Relaxed crystal structures

Zr4Pt2C (Fd-3m), relaxed in r2SCAN:
{"group": "Fd-3m", "origin": 2, "cell": {"a": 12.579}, "sites": [["Zr", "16c", 0, 0, 0], ["Zr", "48f", 0.4421, 0.125, 0.125], ["Pt", "32e", 0.2168, 0.2168, 0.2168], ["C", "16d", 0.5, 0.5, 0.5]]}
